Relaxed structures from a DFT study of CO on Se's site in free-standing monolayer 2H-MoSe2

They can include metastable forms and reference structures, such as a clean host or a free molecule. Learned potentials proposed many of the starting structures, and made any amorphous part.

A slab (CMo36OSe71, charge +1, net moment 1 μB), relaxed in HSE06:
109
Lattice="19.6876 0 0 -9.8438 17.05 0 0 0 19" pbc="T T F"
Se -0.007 1.911 7.346
Se 1.657 4.735 7.346
Se 3.289 1.893 7.375
Se 6.568 1.898 7.401
Se 9.846 1.899 7.408
Se 13.126 1.902 7.406
Se 16.413 1.922 7.383
Se -1.667 4.725 7.363
Se 4.926 4.739 7.395
Se 8.205 4.739 7.404
Se 11.483 4.74 7.407
Se 14.76 4.738 7.403
Se -3.289 7.577 7.398
Se -0.002 7.569 7.393
Se 3.286 7.579 7.392
Se 6.565 7.581 7.4
Se 9.844 7.581 7.405
Se 13.121 7.581 7.405
Se -4.925 10.423 7.405
Se -1.642 10.419 7.4
Se 1.642 10.42 7.397
Se 4.924 10.421 7.402
Se 8.204 10.422 7.403
Se 11.482 10.423 7.405
Se -6.566 13.27 7.409
Se -3.281 13.264 7.406
Se 0.002 13.265 7.405
Se 3.284 13.266 7.403
Se 6.562 13.263 7.403
Se 9.843 13.267 7.403
Se -8.2 16.124 7.406
Se -4.915 16.105 7.405
Se -1.637 16.107 7.407
Se 1.645 16.109 7.407
Se 4.927 16.114 7.409
Se 8.212 16.113 7.404
Mo 3.276 0.004 9.045
Mo 16.437 0.016 9.046
Mo 4.919 2.846 9.043
Mo -1.619 2.852 9.005
Mo 1.618 2.863 8.983
Mo -0.001 5.638 9.019
Mo -3.278 5.677 9.049
Mo 3.269 5.675 9.038
Mo -1.643 8.517 9.045
Mo 1.643 8.517 9.041
Mo 4.922 8.522 9.05
Mo 6.563 0.008 9.056
Mo 9.847 0.005 9.058
Mo 13.131 0.011 9.058
Mo -0.011 0.076 9.072
Mo 8.202 2.846 9.056
Mo 11.488 2.848 9.059
Mo 14.773 2.847 9.056
Mo 6.561 5.688 9.051
Mo 9.843 5.688 9.057
Mo 13.124 5.687 9.057
Mo 8.203 8.528 9.055
Mo 11.483 8.529 9.056
Mo 14.764 8.524 9.054
Mo -6.566 11.372 9.056
Mo -3.281 11.367 9.054
Mo 0.001 11.364 9.05
Mo 3.282 11.368 9.051
Mo 6.565 11.369 9.054
Mo 9.842 11.373 9.055
Mo -8.212 14.222 9.057
Mo -4.922 14.214 9.057
Mo -1.64 14.211 9.056
Mo 1.645 14.212 9.055
Mo 4.926 14.214 9.054
Mo 8.204 14.219 9.054
C 0.074 1.465 10.578
Se 3.247 1.917 10.672
Se 6.554 1.903 10.704
Se 9.843 1.9 10.709
Se 13.13 1.901 10.71
Se 16.446 1.912 10.681
Se -1.62 4.711 10.677
Se 1.62 4.699 10.682
Se 4.914 4.739 10.694
Se 8.199 4.741 10.706
Se 11.483 4.742 10.71
Se 14.767 4.742 10.706
Se 0.001 7.546 10.677
Se -3.278 7.575 10.7
Se 3.275 7.567 10.694
Se 6.56 7.579 10.704
Se 9.842 7.582 10.708
Se 13.124 7.582 10.708
Se -4.923 10.421 10.704
Se -1.638 10.411 10.699
Se 1.64 10.41 10.697
Se 4.921 10.417 10.702
Se 8.202 10.422 10.706
Se 11.482 10.424 10.707
Se -6.565 13.268 10.705
Se -3.28 13.262 10.707
Se 0.003 13.259 10.703
Se 3.284 13.263 10.704
Se 6.562 13.264 10.705
Se 9.841 13.265 10.709
Se -8.195 16.11 10.706
Se -4.924 16.113 10.704
Se -1.64 16.107 10.707
Se 1.646 16.106 10.707
Se 4.937 16.118 10.699
Se 8.201 16.108 10.707
O 0.001 1.878 11.654

A slab (CMo36OSe71, net moment 2 μB), relaxed in HSE06:
109
Lattice="19.6876 0 0 -9.8438 17.05 0 0 0 19" pbc="T T F"
Se 0 1.894 7.402
Se 3.284 1.896 7.477
Se 6.562 1.896 7.516
Se 9.844 1.895 7.523
Se 13.126 1.896 7.515
Se 16.403 1.895 7.476
Se -1.643 4.738 7.476
Se 1.643 4.738 7.477
Se 4.923 4.736 7.509
Se 8.204 4.736 7.523
Se 11.484 4.736 7.522
Se 14.765 4.737 7.508
Se -3.282 7.577 7.515
Se 0.001 7.581 7.507
Se 3.283 7.576 7.516
Se 6.564 7.578 7.523
Se 9.844 7.578 7.525
Se 13.125 7.578 7.522
Se -4.922 10.419 7.523
Se -1.641 10.42 7.52
Se 1.642 10.42 7.52
Se 4.923 10.419 7.523
Se 8.204 10.418 7.523
Se 11.485 10.419 7.523
Se -6.564 13.26 7.516
Se -3.281 13.26 7.52
Se 0 13.261 7.522
Se 3.282 13.26 7.52
Se 6.565 13.26 7.516
Se 9.844 13.26 7.509
Se -8.202 16.1 7.477
Se -4.919 16.101 7.508
Se -1.64 16.103 7.52
Se 1.64 16.103 7.52
Se 4.92 16.101 7.507
Se 8.203 16.099 7.477
Mo 0.001 0.045 9.097
Mo 3.268 0.008 9.138
Mo 16.421 0.008 9.138
Mo -1.602 2.819 9.095
Mo 1.601 2.818 9.097
Mo 0 5.667 9.138
Mo 6.557 0.002 9.164
Mo 9.844 0.001 9.171
Mo 13.132 0.002 9.164
Mo 4.906 2.842 9.154
Mo 8.199 2.841 9.171
Mo 11.489 2.841 9.17
Mo 14.782 2.842 9.152
Mo -3.274 5.669 9.153
Mo 3.274 5.668 9.154
Mo 6.558 5.68 9.169
Mo 9.844 5.683 9.174
Mo 13.13 5.681 9.168
Mo -4.919 8.521 9.17
Mo -1.639 8.518 9.164
Mo 1.64 8.519 9.164
Mo 4.92 8.521 9.171
Mo 8.203 8.525 9.175
Mo 11.485 8.525 9.174
Mo -6.564 11.37 9.171
Mo -3.282 11.366 9.171
Mo 0.001 11.365 9.171
Mo 3.283 11.366 9.171
Mo 6.565 11.37 9.171
Mo 9.844 11.372 9.169
Mo -8.211 14.222 9.154
Mo -4.926 14.212 9.164
Mo -1.642 14.209 9.171
Mo 1.643 14.209 9.171
Mo 4.927 14.212 9.164
Mo 8.212 14.222 9.154
C 0.004 1.894 10.411
Se 3.228 1.898 10.783
Se 6.544 1.896 10.812
Se 9.844 1.895 10.82
Se 13.144 1.896 10.811
Se 16.46 1.898 10.782
Se -1.618 4.688 10.782
Se 1.617 4.688 10.782
Se 4.908 4.728 10.811
Se 8.199 4.734 10.822
Se 11.49 4.734 10.821
Se 14.78 4.728 10.81
Se -3.273 7.56 10.811
Se 0 7.553 10.804
Se 3.274 7.56 10.812
Se 6.559 7.574 10.822
Se 9.844 7.577 10.825
Se 13.129 7.574 10.821
Se -4.922 10.419 10.82
Se -1.64 10.412 10.818
Se 1.641 10.412 10.818
Se 4.923 10.419 10.821
Se 8.205 10.424 10.822
Se 11.484 10.424 10.822
Se -6.573 13.276 10.812
Se -3.287 13.265 10.818
Se 0.001 13.261 10.82
Se 3.288 13.265 10.818
Se 6.574 13.276 10.812
Se 9.845 13.277 10.811
Se -8.233 16.147 10.782
Se -4.943 16.115 10.804
Se -1.646 16.106 10.818
Se 1.647 16.106 10.818
Se 4.943 16.115 10.804
Se 8.234 16.147 10.782
O -0.005 1.896 11.598

A slab (CMo36OSe71), relaxed in HSE06:
109
Lattice="19.6876 0 0 -9.8438 17.05 0 0 0 19" pbc="T T F"
Se -0.03 1.912 7.605
Se 3.309 1.877 7.644
Se -8.174 16.087 7.645
Se 6.573 1.892 7.701
Se 9.848 1.894 7.721
Se 13.127 1.894 7.73
Se 4.919 4.74 7.703
Se 8.204 4.738 7.718
Se 11.486 4.738 7.728
Se 14.77 4.733 7.732
Se 1.629 4.757 7.675
Se -3.28 7.576 7.73
Se -0.002 7.582 7.72
Se 3.281 7.578 7.719
Se 6.561 7.58 7.72
Se 9.842 7.579 7.724
Se 13.125 7.575 7.728
Se -4.92 10.416 7.721
Se -1.637 10.416 7.725
Se 1.644 10.418 7.724
Se 4.923 10.418 7.726
Se 8.2 10.42 7.72
Se 11.483 10.418 7.718
Se -6.556 13.253 7.701
Se -3.271 13.253 7.713
Se 0.007 13.257 7.722
Se 3.284 13.258 7.724
Se 6.562 13.261 7.719
Se 9.839 13.261 7.703
Se -4.899 16.09 7.687
Se -1.628 16.098 7.713
Se 1.645 16.101 7.725
Se 4.917 16.102 7.72
Se 8.179 16.102 7.675
Se 16.428 1.915 7.757
Se -1.647 4.707 7.757
Mo 0.017 0.026 9.262
Mo 1.626 2.814 9.262
Mo 4.913 2.834 9.333
Mo -8.201 14.219 9.333
Mo -6.556 17.046 9.311
Mo 9.846 -0.001 9.37
Mo -1.584 2.809 9.428
Mo 8.199 2.84 9.364
Mo 11.482 2.842 9.376
Mo 14.759 2.842 9.387
Mo -3.285 5.688 9.387
Mo 0.005 5.681 9.364
Mo 3.266 5.666 9.351
Mo 6.557 5.681 9.363
Mo 9.841 5.684 9.373
Mo 13.127 5.682 9.381
Mo -4.923 8.526 9.376
Mo -1.638 8.524 9.377
Mo 1.642 8.521 9.371
Mo 4.92 8.52 9.373
Mo 8.201 8.526 9.372
Mo 11.482 8.527 9.373
Mo -6.563 11.37 9.364
Mo -3.279 11.365 9.37
Mo 0.004 11.364 9.374
Mo 3.284 11.365 9.375
Mo 6.565 11.371 9.373
Mo 9.843 11.373 9.363
Mo -4.918 14.207 9.351
Mo -1.637 14.206 9.367
Mo 1.644 14.206 9.374
Mo 4.925 14.209 9.371
Mo 8.21 14.229 9.352
Mo -3.278 17.047 9.351
Mo 3.284 17.048 9.377
Mo 6.567 17.047 9.364
C 0.176 1.793 10.427
Se 3.236 1.887 10.96
Se 6.542 1.891 11
Se 9.834 1.894 11.02
Se 13.114 1.889 11.031
Se 16.387 1.873 11.013
Se 1.619 4.659 10.984
Se 4.907 4.717 10.998
Se 8.193 4.732 11.016
Se 11.479 4.737 11.026
Se 14.764 4.737 11.041
Se -1.632 4.763 11.013
Se -3.282 7.59 11.031
Se 0.008 7.571 11.022
Se 3.276 7.553 11.014
Se 6.559 7.571 11.02
Se 9.84 7.58 11.023
Se 13.121 7.582 11.026
Se -4.926 10.428 11.02
Se -1.639 10.421 11.024
Se 1.644 10.415 11.024
Se 4.926 10.417 11.023
Se 8.207 10.426 11.02
Se 11.482 10.43 11.016
Se -6.57 13.28 11
Se -3.285 13.266 11.013
Se 0.001 13.261 11.022
Se 3.287 13.26 11.024
Se 6.581 13.278 11.014
Se 9.853 13.283 10.998
Se -8.219 16.146 10.96
Se -4.935 16.11 10.988
Se -1.647 16.104 11.013
Se 1.64 16.1 11.024
Se 4.932 16.099 11.022
Se 8.259 16.16 10.984
O -0.486 2.175 11.395

A slab (CMo36OSe71), relaxed in HSE06:
109
Lattice="19.6876 0 0 -9.8438 17.05 0 0 0 19" pbc="T T F"
Se -0.01 1.889 7.388
Se 16.395 1.897 7.445
Se 8.2 16.091 7.446
Se 3.285 1.884 7.465
Se 6.56 1.894 7.497
Se 9.842 1.894 7.502
Se 13.122 1.896 7.493
Se -1.641 4.736 7.463
Se 1.634 4.744 7.466
Se 4.922 4.736 7.488
Se 8.203 4.736 7.501
Se 11.483 4.736 7.501
Se 14.765 4.736 7.49
Se -3.283 7.578 7.496
Se -0.002 7.582 7.492
Se 3.28 7.576 7.498
Se 6.562 7.578 7.501
Se 9.844 7.578 7.504
Se 13.124 7.578 7.503
Se -4.923 10.419 7.505
Se -1.643 10.419 7.504
Se 1.639 10.419 7.501
Se 4.921 10.417 7.502
Se 8.203 10.418 7.501
Se 11.484 10.419 7.503
Se -6.563 13.26 7.495
Se -3.283 13.259 7.503
Se -0.003 13.259 7.503
Se 3.278 13.257 7.498
Se 6.563 13.257 7.494
Se 9.843 13.26 7.49
Se -8.204 16.103 7.464
Se -4.919 16.098 7.491
Se -1.642 16.101 7.501
Se 1.636 16.101 7.498
Se 4.915 16.099 7.485
Mo 3.276 0.014 9.123
Mo 6.557 -0.001 9.146
Mo 13.127 0.001 9.14
Mo 16.422 0.009 9.112
Mo 19.656 0.037 9.07
Mo 1.593 2.813 9.096
Mo 4.905 2.844 9.135
Mo 8.199 2.841 9.15
Mo 11.486 2.842 9.149
Mo 14.781 2.837 9.133
Mo 18.062 2.797 9.069
Mo -3.277 5.673 9.133
Mo 0.009 5.672 9.124
Mo 3.275 5.667 9.136
Mo 6.558 5.68 9.148
Mo 13.128 5.679 9.148
Mo -1.641 8.518 9.148
Mo 1.637 8.52 9.147
Mo 6.564 11.368 9.149
Mo 9.842 11.371 9.148
Mo -8.209 14.217 9.133
Mo -4.928 14.211 9.148
Mo 1.641 14.208 9.149
Mo 4.924 14.209 9.14
Mo 8.207 14.224 9.133
Mo 9.842 0 9.151
Mo 9.843 5.682 9.153
Mo -4.92 8.521 9.152
Mo 4.92 8.521 9.15
Mo 8.202 8.524 9.153
Mo 11.484 8.525 9.154
Mo -6.565 11.37 9.152
Mo -3.283 11.365 9.154
Mo -0.001 11.364 9.153
Mo 3.28 11.365 9.151
Mo -1.643 14.208 9.153
C 0.201 2.007 10.457
Se 3.239 1.899 10.772
Se 6.545 1.896 10.792
Se 9.843 1.895 10.799
Se 13.141 1.894 10.79
Se 16.455 1.885 10.767
Se -1.623 4.68 10.751
Se 1.624 4.696 10.772
Se 4.911 4.729 10.793
Se 8.198 4.734 10.8
Se 11.488 4.734 10.801
Se 14.779 4.726 10.789
Se -3.276 7.56 10.796
Se -0.001 7.557 10.79
Se 3.275 7.561 10.792
Se 6.559 7.574 10.8
Se 9.843 7.577 10.804
Se 13.127 7.573 10.801
Se -4.925 10.418 10.803
Se -1.641 10.413 10.801
Se 1.64 10.413 10.801
Se 4.922 10.418 10.8
Se 8.203 10.423 10.801
Se 11.481 10.424 10.801
Se -6.575 13.275 10.795
Se -3.287 13.264 10.801
Se 0 13.261 10.801
Se 3.286 13.264 10.797
Se 6.57 13.275 10.79
Se 9.842 13.277 10.789
Se -8.242 16.146 10.751
Se -4.94 16.112 10.789
Se -1.646 16.105 10.8
Se 1.646 16.105 10.797
Se 4.94 16.113 10.777
Se 8.219 16.15 10.767
O -0.002 1.896 11.612

A slab (CMo36OSe71, charge +2), relaxed in HSE06:
109
Lattice="19.6876 0 0 -9.8438 17.05 0 0 0 19" pbc="T T F"
Se -0.028 1.911 7.572
Se 3.305 1.9 7.575
Se 6.575 1.901 7.641
Se 1.638 4.731 7.642
Se 4.927 4.747 7.646
Se -6.562 13.247 7.641
Se -3.274 13.251 7.643
Se 9.837 13.251 7.646
Se -8.196 16.079 7.575
Se -4.917 16.1 7.638
Se -1.628 16.102 7.643
Se 8.207 16.107 7.642
Se 9.849 1.899 7.658
Se 13.134 1.899 7.675
Se 16.432 1.915 7.707
Se -1.646 4.703 7.707
Se 8.211 4.743 7.655
Se 11.487 4.739 7.668
Se 14.766 4.736 7.67
Se -3.281 7.568 7.675
Se 0.002 7.574 7.662
Se 3.286 7.574 7.661
Se 6.565 7.58 7.662
Se 9.842 7.579 7.662
Se 13.124 7.574 7.668
Se -4.923 10.412 7.658
Se -1.636 10.413 7.66
Se 1.647 10.412 7.663
Se 4.925 10.417 7.663
Se 8.202 10.416 7.662
Se 11.482 10.409 7.655
Se 0.006 13.258 7.656
Se 3.291 13.259 7.663
Se 6.568 13.259 7.661
Se 1.648 16.102 7.66
Se 4.926 16.103 7.662
Mo 0.062 0.032 9.227
Mo 3.232 0.029 9.246
Mo 1.644 2.772 9.227
Mo 6.571 0.003 9.288
Mo 9.846 0 9.306
Mo 16.414 -0.001 9.319
Mo 4.903 2.838 9.281
Mo 8.201 2.848 9.304
Mo 11.483 2.843 9.318
Mo 14.768 2.855 9.336
Mo 0.004 5.677 9.319
Mo 3.276 5.667 9.303
Mo 6.565 5.678 9.307
Mo 9.844 5.687 9.316
Mo 13.128 5.682 9.325
Mo 16.396 5.675 9.336
Mo -1.635 8.521 9.318
Mo 1.645 8.511 9.314
Mo 4.923 8.522 9.317
Mo 8.204 8.524 9.316
Mo 11.481 8.523 9.316
Mo 14.764 8.525 9.318
Mo -3.28 11.364 9.306
Mo 0.004 11.364 9.31
Mo 3.287 11.363 9.314
Mo 6.566 11.367 9.317
Mo 9.85 11.367 9.307
Mo 13.118 11.365 9.304
Mo -8.209 14.227 9.281
Mo -4.92 14.199 9.288
Mo -1.644 14.21 9.3
Mo 1.644 14.206 9.31
Mo 4.936 14.211 9.314
Mo 8.214 14.221 9.303
Mo 3.287 17.046 9.317
Mo -1.587 2.811 9.392
C 0.116 1.83 10.467
Se 3.252 1.887 10.931
Se 6.55 1.891 10.941
Se 1.63 4.659 10.93
Se 4.92 4.723 10.95
Se -6.566 13.274 10.941
Se 9.854 13.269 10.95
Se -8.211 16.133 10.931
Se -4.954 16.121 10.91
Se 8.265 16.151 10.93
Se 9.835 1.894 10.961
Se 13.113 1.89 10.972
Se 16.372 1.864 10.975
Se 8.201 4.735 10.965
Se 11.478 4.736 10.972
Se 14.755 4.742 10.998
Se -1.631 4.78 10.975
Se -3.284 7.59 10.972
Se 0.01 7.576 10.973
Se 3.283 7.559 10.965
Se 6.563 7.571 10.966
Se 9.841 7.579 10.972
Se 13.121 7.583 10.972
Se -4.926 10.427 10.961
Se -1.638 10.423 10.964
Se 1.644 10.414 10.963
Se 4.925 10.418 10.97
Se 8.209 10.422 10.966
Se 11.485 10.422 10.965
Se -3.284 13.266 10.952
Se -0.004 13.263 10.958
Se 3.287 13.261 10.963
Se 6.58 13.269 10.965
Se -1.647 16.103 10.952
Se 1.638 16.099 10.964
Se 4.928 16.095 10.972
O -0.507 2.187 11.428

A slab (CMo36OSe71, charge -1, net moment 1 μB), relaxed in r2SCAN+rVV10:
109
Lattice="19.822 0 0 -9.911 17.1663 0 0 0 19" pbc="T T F"
Se -0.007 1.911 7.398
Se 3.315 1.896 7.508
Se 16.51 1.902 7.507
Se -1.651 4.777 7.509
Se 1.651 4.792 7.498
Se 4.955 4.769 7.549
Se 0 7.643 7.548
Se -8.247 16.21 7.509
Se -4.947 16.208 7.549
Se 4.944 16.205 7.547
Se 8.239 16.202 7.498
Se 6.61 1.904 7.56
Se 9.912 1.905 7.574
Se 13.214 1.905 7.561
Se 8.26 4.766 7.572
Se 11.565 4.766 7.573
Se 14.872 4.766 7.555
Se -3.302 7.632 7.561
Se 3.305 7.632 7.561
Se 6.607 7.63 7.571
Se 9.913 7.629 7.577
Se 13.218 7.629 7.574
Se -4.954 10.491 7.574
Se -1.652 10.495 7.571
Se 1.652 10.495 7.569
Se 4.955 10.491 7.573
Se 8.259 10.49 7.572
Se 11.565 10.491 7.573
Se 3.3 13.349 7.569
Se 6.606 13.349 7.561
Se -6.604 13.351 7.56
Se -3.301 13.35 7.571
Se -0.001 13.352 7.574
Se 9.91 13.352 7.55
Se -1.65 16.21 7.571
Se 1.648 16.21 7.57
Mo -0.025 0.055 9.108
Mo -1.603 2.829 9.12
Mo 1.596 2.854 9.107
Mo 3.297 0.005 9.18
Mo 6.602 -0.001 9.218
Mo 4.938 2.858 9.194
Mo 8.254 2.857 9.226
Mo 11.569 2.857 9.227
Mo 14.886 2.852 9.199
Mo -3.286 5.71 9.199
Mo 0.011 5.713 9.177
Mo 3.288 5.705 9.197
Mo 6.601 5.718 9.221
Mo 9.912 5.719 9.231
Mo 13.224 5.716 9.223
Mo -4.949 8.58 9.227
Mo -1.649 8.58 9.218
Mo 1.65 8.581 9.216
Mo 4.952 8.58 9.226
Mo 8.258 8.584 9.23
Mo 11.566 8.583 9.231
Mo -3.302 11.445 9.23
Mo 0.001 11.444 9.229
Mo 3.303 11.444 9.228
Mo 6.609 11.449 9.226
Mo -6.607 11.451 9.226
Mo 9.911 11.452 9.221
Mo -8.265 14.322 9.195
Mo -4.957 14.31 9.218
Mo -1.652 14.305 9.23
Mo 1.652 14.305 9.229
Mo 4.956 14.307 9.216
Mo 8.266 14.328 9.198
Mo 0 17.164 9.229
Mo 3.307 17.165 9.217
Mo 6.62 17.161 9.176
C 0.104 1.854 10.399
Se 3.223 1.922 10.817
Se 16.595 1.902 10.822
Se -1.611 4.702 10.821
Se 1.616 4.698 10.831
Se -8.313 16.276 10.816
Se 8.3 16.28 10.832
Se 6.579 1.909 10.87
Se 9.911 1.907 10.883
Se 13.241 1.906 10.872
Se 4.932 4.754 10.861
Se 8.251 4.765 10.882
Se 11.573 4.764 10.883
Se 14.895 4.752 10.864
Se -3.289 7.607 10.872
Se 0.003 7.601 10.86
Se 3.291 7.604 10.868
Se 6.601 7.623 10.882
Se 9.912 7.629 10.887
Se 13.223 7.623 10.883
Se -4.956 10.491 10.884
Se -1.65 10.483 10.883
Se 1.652 10.482 10.882
Se 4.956 10.49 10.883
Se 8.261 10.499 10.882
Se 11.562 10.5 10.882
Se -6.623 13.376 10.87
Se -3.311 13.357 10.883
Se 0 13.351 10.886
Se 3.311 13.355 10.882
Se 6.623 13.375 10.869
Se 9.912 13.38 10.861
Se -4.982 16.228 10.863
Se -1.66 16.216 10.883
Se 1.659 16.215 10.882
Se 4.981 16.224 10.859
O -0.022 1.924 11.602

A slab (CMo36OSe71, charge -1, net moment 1 μB), relaxed in HSE06:
109
Lattice="19.6876 0 0 -9.8438 17.05 0 0 0 19" pbc="T T F"
Se -0.009 1.9 7.402
Se 3.291 1.882 7.506
Se 16.397 1.888 7.505
Se -1.64 4.748 7.506
Se 4.92 4.737 7.545
Se 14.769 4.734 7.548
Se 1.637 4.757 7.5
Se 0 7.592 7.545
Se 9.842 13.262 7.545
Se -8.188 16.101 7.507
Se -4.913 16.098 7.544
Se 4.91 16.095 7.544
Se 8.184 16.095 7.5
Se 6.564 1.892 7.554
Se 9.843 1.893 7.567
Se 13.123 1.892 7.555
Se 8.203 4.735 7.565
Se 11.485 4.735 7.566
Se -3.28 7.581 7.555
Se 3.281 7.579 7.558
Se 6.561 7.579 7.566
Se 9.844 7.578 7.569
Se 13.127 7.578 7.566
Se -4.921 10.421 7.567
Se -1.641 10.424 7.565
Se 1.641 10.424 7.564
Se 4.921 10.42 7.568
Se 8.201 10.42 7.565
Se 11.486 10.42 7.566
Se -6.56 13.261 7.554
Se -3.278 13.26 7.565
Se -0.001 13.261 7.568
Se 3.277 13.258 7.564
Se 6.561 13.26 7.557
Se -1.639 16.101 7.564
Se 1.636 16.1 7.564
Mo -0.02 0.054 9.104
Mo -1.597 2.815 9.109
Mo 1.585 2.831 9.104
Mo 3.277 0.003 9.17
Mo 6.558 -0.001 9.205
Mo 9.843 -0.001 9.215
Mo 13.128 -0.001 9.205
Mo 4.905 2.84 9.183
Mo 8.198 2.839 9.212
Mo 11.489 2.839 9.212
Mo 14.782 2.835 9.186
Mo -3.267 5.673 9.187
Mo 0.01 5.678 9.169
Mo 3.267 5.666 9.188
Mo 6.556 5.68 9.208
Mo 9.844 5.682 9.216
Mo 13.133 5.679 9.209
Mo -4.917 8.522 9.213
Mo -1.638 8.523 9.205
Mo 1.638 8.524 9.205
Mo 4.918 8.522 9.213
Mo 8.202 8.526 9.217
Mo 11.486 8.526 9.216
Mo -6.563 11.373 9.212
Mo -3.281 11.368 9.216
Mo 0 11.367 9.216
Mo 3.28 11.367 9.216
Mo 6.563 11.371 9.213
Mo 9.843 11.374 9.208
Mo -8.21 14.223 9.183
Mo -4.923 14.213 9.205
Mo -1.641 14.209 9.216
Mo 1.641 14.208 9.216
Mo 4.921 14.211 9.204
Mo 8.211 14.23 9.187
Mo 6.572 17.043 9.168
C 0.12 1.827 10.405
Se 3.208 1.907 10.801
Se 6.535 1.896 10.849
Se 16.475 1.891 10.804
Se -1.604 4.677 10.804
Se 1.605 4.669 10.815
Se 4.9 4.722 10.843
Se 14.791 4.722 10.843
Se 0.002 7.553 10.843
Se 3.269 7.553 10.85
Se -6.578 13.284 10.849
Se 6.577 13.284 10.849
Se 9.845 13.288 10.843
Se -4.946 16.117 10.844
Se 4.944 16.113 10.842
Se -8.251 16.16 10.801
Se 8.243 16.168 10.815
Se 9.843 1.895 10.862
Se 13.149 1.895 10.851
Se 8.195 4.733 10.861
Se 11.493 4.733 10.861
Se -3.269 7.557 10.851
Se 6.556 7.572 10.862
Se 9.844 7.577 10.865
Se 13.132 7.572 10.861
Se -4.923 10.42 10.862
Se -1.64 10.413 10.862
Se 1.64 10.412 10.862
Se 4.923 10.419 10.863
Se 8.205 10.428 10.862
Se 11.483 10.428 10.861
Se -3.288 13.266 10.862
Se 0 13.261 10.866
Se 3.287 13.265 10.862
Se -1.648 16.106 10.862
Se 1.647 16.106 10.862
O -0.023 1.908 11.598

A slab (CMo36OSe71, charge -2), relaxed in r2SCAN+rVV10:
109
Lattice="19.822 0 0 -9.911 17.1663 0 0 0 19" pbc="T T F"
Se 0.001 1.907 7.385
Se 3.323 1.892 7.509
Se 16.502 1.893 7.511
Se -1.648 4.791 7.509
Se 1.648 4.79 7.51
Se -8.238 16.205 7.51
Se 8.237 16.203 7.509
Se 6.611 1.901 7.576
Se 9.912 1.903 7.593
Se 13.213 1.901 7.576
Se 4.949 4.764 7.565
Se 8.258 4.764 7.591
Se 11.564 4.764 7.591
Se 14.873 4.764 7.565
Se -3.3 7.634 7.576
Se 0 7.646 7.561
Se 3.3 7.634 7.576
Se 6.604 7.63 7.591
Se 9.911 7.629 7.596
Se 13.219 7.63 7.591
Se -4.952 10.492 7.593
Se -1.65 10.497 7.588
Se 1.651 10.497 7.589
Se 4.953 10.492 7.593
Se 8.257 10.493 7.591
Se 11.566 10.493 7.591
Se -3.297 13.349 7.589
Se 3.298 13.349 7.589
Se -6.601 13.352 7.576
Se 0 13.351 7.594
Se 6.601 13.352 7.576
Se 9.911 13.359 7.565
Se -4.941 16.204 7.562
Se -1.646 16.208 7.589
Se 1.647 16.208 7.589
Se 4.942 16.204 7.562
Mo -0.002 0.061 9.104
Mo -1.596 2.832 9.104
Mo 1.6 2.827 9.103
Mo 3.301 0.002 9.186
Mo 16.523 0.001 9.186
Mo 4.934 2.849 9.207
Mo 14.889 2.849 9.207
Mo 8.253 2.855 9.244
Mo 11.57 2.855 9.244
Mo -3.283 5.708 9.207
Mo -0.001 5.717 9.186
Mo 3.283 5.708 9.207
Mo 6.597 5.715 9.237
Mo 9.911 5.718 9.248
Mo 13.225 5.716 9.237
Mo -4.947 8.58 9.244
Mo -1.647 8.583 9.233
Mo 1.648 8.583 9.233
Mo 4.947 8.579 9.244
Mo 8.257 8.584 9.248
Mo 11.566 8.584 9.248
Mo -3.3 11.446 9.248
Mo 0 11.445 9.249
Mo 3.301 11.446 9.248
Mo -6.605 11.453 9.244
Mo 6.606 11.452 9.244
Mo 9.911 11.456 9.237
Mo -8.26 14.33 9.207
Mo -4.952 14.308 9.234
Mo -1.65 14.304 9.249
Mo 1.651 14.304 9.249
Mo 4.953 14.309 9.234
Mo 8.261 14.33 9.207
Mo -3.305 17.161 9.234
Mo 0 17.162 9.249
Mo 3.306 17.162 9.234
C 0 1.907 10.393
Se 3.208 1.913 10.829
Se 16.616 1.914 10.827
Se -1.609 4.682 10.829
Se 1.609 4.68 10.827
Se -8.313 16.293 10.828
Se 8.313 16.292 10.829
Se 6.574 1.905 10.886
Se 9.912 1.906 10.901
Se 13.249 1.905 10.886
Se 4.921 4.748 10.871
Se 14.901 4.748 10.871
Se 8.247 4.763 10.898
Se 11.575 4.763 10.898
Se -3.285 7.601 10.885
Se 0 7.595 10.874
Se 3.286 7.6 10.885
Se 6.597 7.621 10.898
Se 9.911 7.629 10.902
Se 13.225 7.621 10.898
Se -4.955 10.49 10.9
Se -1.65 10.481 10.902
Se 1.651 10.481 10.902
Se 4.955 10.49 10.9
Se 8.261 10.503 10.898
Se 11.561 10.503 10.898
Se -6.622 13.381 10.886
Se -3.31 13.357 10.902
Se 0 13.351 10.906
Se 3.311 13.357 10.902
Se 6.623 13.381 10.886
Se 9.912 13.391 10.871
Se -4.984 16.229 10.874
Se -1.66 16.215 10.902
Se 1.661 16.215 10.902
Se 4.985 16.229 10.874
O -0.001 1.907 11.615
